Relaxed crystal structures

Pb6B10O21 (P-1), relaxed in r2SCAN:
{"group": "P-1", "cell": {"a": 6.847, "b": 7.007, "c": 11.191, "alpha": 82.93, "beta": 78.31, "gamma": 61.15}, "sites": [["Pb", "2i", 0.0345, 0.761, 0.5897], ["Pb", "2i", 0.2409, 0.2637, 0.0642], ["Pb", "2i", 0.344, 0.1435, 0.6985], ["B", "2i", 0.1673, 0.5344, 0.2979], ["B", "2i", 0.2179, 0.8691, 0.945], ["B", "2i", 0.2765, 0.8255, 0.2415], ["B", "2i", 0.4444, 0.5674, 0.7959], ["B", "2i", 0.4727, 0.3293, 0.4272], ["O", "1a", 0, 0, 0], ["O", "2i", 0.0314, 0.4817, 0.7111], ["O", "2i", 0.1133, 0.7673, 0.2938], ["O", "2i", 0.2323, 0.0375, 0.2378], ["O", "2i", 0.2454, 0.4287, 0.4179], ["O", "2i", 0.2605, 0.6828, 0.8918], ["O", "2i", 0.3518, 0.4226, 0.2003], ["O", "2i", 0.3716, 0.6643, 0.6739], ["O", "2i", 0.3736, 0.9362, 0.9453], ["O", "2i", 0.4475, 0.7771, 0.471], ["O", "2i", 0.4988, 0.6697, 0.2002]]}

Mg2InO2(BO3) (Pbam), relaxed in r2SCAN:
{"group": "Pbam", "cell": {"a": 9.463, "b": 12.543, "c": 3.14}, "sites": [["Mg", "2a", 0, 0, 0], ["Mg", "2d", 0, 0.5, 0.5], ["Mg", "4g", 0.0074, 0.2832, 0], ["In", "4h", 0.2389, 0.1182, 0.5], ["B", "4h", 0.2799, 0.3601, 0.5], ["O", "4h", 0.8547, 0.0448, 0.5], ["O", "4g", 0.3939, 0.078, 0], ["O", "4h", 0.6337, 0.1436, 0.5], ["O", "4g", 0.0971, 0.1429, 0], ["O", "4h", 0.8587, 0.2338, 0.5]]}

InGa2BO6 (Pnma), relaxed in r2SCAN:
{"group": "Pbnm", "cell": {"a": 4.541, "b": 10.386, "c": 8.453}, "sites": [["Ga", "8d", 0.9848, 0.627, 0.4353], ["In", "4c", 0.997, 0.9128, 0.25], ["B", "4c", 0.4169, 0.7143, 0.25], ["O", "4c", 0.7353, 0.7102, 0.25], ["O", "4c", 0.257, 0.5893, 0.25], ["O", "8d", 0.279, 0.7802, 0.1064], ["O", "8d", 0.7263, 0.9706, 0.0722]]}

InGa5B2O12 (P21/m), relaxed in r2SCAN:
{"group": "P2_1/m", "cell": {"a": 10.155, "b": 8.429, "c": 4.474, "beta": 90.95}, "sites": [["Ga", "4f", 0.625, 0.4372, 0.9813], ["Ga", "4f", 0.1308, 0.4341, 0.5233], ["In", "2e", 0.9131, 0.25, 1.0002], ["Ga", "2e", 0.4161, 0.25, 0.5245], ["B", "2e", 0.7054, 0.25, 0.4205], ["B", "2e", 0.2242, 0.25, 0.0984], ["O", "2e", 0.7093, 0.25, 0.7418], ["O", "2e", 0.2174, 0.25, 0.7761], ["O", "2e", 0.5747, 0.25, 0.2757], ["O", "2e", 0.0938, 0.25, 0.2498], ["O", "4f", 0.7741, 0.1074, 0.2748], ["O", "4f", 0.2918, 0.1096, 0.2458], ["O", "4f", 0.9695, 0.0712, 0.7271], ["O", "4f", 0.465, 0.0816, 0.7693]]}

InGa5B2O12 (Pmn21), relaxed in r2SCAN:
{"group": "Pmn2_1", "cell": {"a": 8.439, "b": 10.149, "c": 4.471}, "sites": [["Ga", "4b", 0.1835, 0.3743, 0.981], ["Ga", "4b", 0.1871, 0.8814, 0.5168], ["In", "2a", 0, 0.6631, 0.9996], ["Ga", "2a", 0, 0.1638, 0.5271], ["B", "2a", 0, 0.4569, 0.4194], ["B", "2a", 0, 0.9727, 0.0944], ["O", "2a", 0, 0.4576, 0.7421], ["O", "2a", 0, 0.9708, 0.7724], ["O", "2a", 0, 0.3256, 0.2735], ["O", "2a", 0, 0.8425, 0.2441], ["O", "4b", 0.1432, 0.5249, 0.2772], ["O", "4b", 0.1402, 0.0398, 0.2451], ["O", "4b", 0.1734, 0.7203, 0.7141], ["O", "4b", 0.1717, 0.2146, 0.7589]]}

InGa11B4O24 (Pm), relaxed in r2SCAN:
{"group": "Pm", "cell": {"a": 10.021, "b": 8.43, "c": 4.442, "beta": 90.31}, "sites": [["In", "1a", 0.913, 0, 0.998], ["Ga", "1a", 0.4134, 0, 0.545], ["Ga", "2c", 0.6253, 0.1881, 0.9923], ["Ga", "2c", 0.1322, 0.189, 0.5224], ["B", "1a", 0.7056, 0, 0.4272], ["B", "1a", 0.2238, 0, 0.1043], ["O", "1a", 0.7091, 0, 0.7496], ["O", "1a", 0.2214, 0, 0.7813], ["O", "1a", 0.5732, 0, 0.2858], ["O", "1a", 0.0919, 0, 0.2518], ["O", "2c", 0.775, 0.1434, 0.2796], ["O", "2c", 0.2911, 0.1409, 0.2572], ["O", "2c", 0.9694, 0.1776, 0.7193], ["O", "2c", 0.4643, 0.1717, 0.7799], ["Ga", "1b", 0.0849, 0.5, 0.0225], ["Ga", "1b", 0.5841, 0.5, 0.4914], ["Ga", "2c", 0.3721, 0.3161, 0.0333], ["Ga", "2c", 0.8725, 0.3188, 0.4787], ["B", "1b", 0.2854, 0.5, 0.5987], ["B", "1b", 0.7832, 0.5, 0.9134], ["O", "1b", 0.2834, 0.5, 0.2744], ["O", "1b", 0.785, 0.5, 0.2385], ["O", "1b", 0.4202, 0.5, 0.7392], ["O", "1b", 0.9188, 0.5, 0.7714], ["O", "2c", 0.2156, 0.3612, 0.7502], ["O", "2c", 0.7137, 0.3608, 0.765], ["O", "2c", 0.0355, 0.3302, 0.2608], ["O", "2c", 0.5346, 0.3335, 0.2434]]}

Ga3BO6 (Cm), relaxed in r2SCAN:
{"group": "Cm", "cell": {"a": 15.745, "b": 5.823, "c": 7.627, "beta": 88.62}, "sites": [["Ga", "4b", 0.384, 0.244, 0], ["Ga", "4b", 0.6188, 0.25, 0.4931], ["Ga", "2a", 0.5545, 0, 0.1716], ["Ga", "2a", 0.7515, 0, 0.2007], ["Ga", "2a", 0.7059, 0, 0.8328], ["Ga", "2a", 0.4374, 0, 0.6528], ["Ga", "2a", 0.2572, 0, 0.6707], ["B", "2a", 0.0178, 0, 0.2126], ["B", "2a", 0.9819, 0, 0.7048], ["B", "2a", 0.2893, 0, 0.3234], ["O", "2a", 0.6542, 0, 0.0476], ["O", "4b", 0.0518, 0.2037, 0.2715], ["O", "4b", 0.1881, 0.2501, 0.7016], ["O", "2a", 0.8093, 0, 0.9531], ["O", "2a", 0.3337, 0, 0.8552], ["O", "2a", 0.9519, 0, 0.0994], ["O", "2a", 0.4567, 0, 0.0554], ["O", "2a", 0.3448, 0, 0.4983], ["O", "4b", 0.9468, 0.2033, 0.7639], ["O", "4b", 0.807, 0.2917, 0.2172], ["O", "2a", 0.2015, 0, 0.4102], ["O", "2a", 0.6763, 0, 0.3845], ["O", "2a", 0.0496, 0, 0.5885], ["O", "2a", 0.5437, 0, 0.5552]]}

Ga3BO6 (Pna21), relaxed in r2SCAN:
{"group": "Pna2_1", "cell": {"a": 4.724, "b": 8.87, "c": 9.107}, "sites": [["Ga", "4a", 0.7354, 0.8328, -0.0315], ["Ga", "4a", 0.1931, 0.3591, 0.7567], ["Ga", "4a", 0.6564, 0.4043, 1], ["B", "4a", 0.9145, 0.6685, 0.6959], ["O", "4a", 0.4005, 0.8315, 0.8517], ["O", "4a", 1.0467, 0.5316, 0.631], ["O", "4a", 0.6048, 0.7006, 0.6369], ["O", "4a", 0.5469, 0.6932, 0.1001], ["O", "4a", 0.8555, 0.3161, 0.8524], ["O", "4a", 0.3768, 0.4922, 0.89]]}
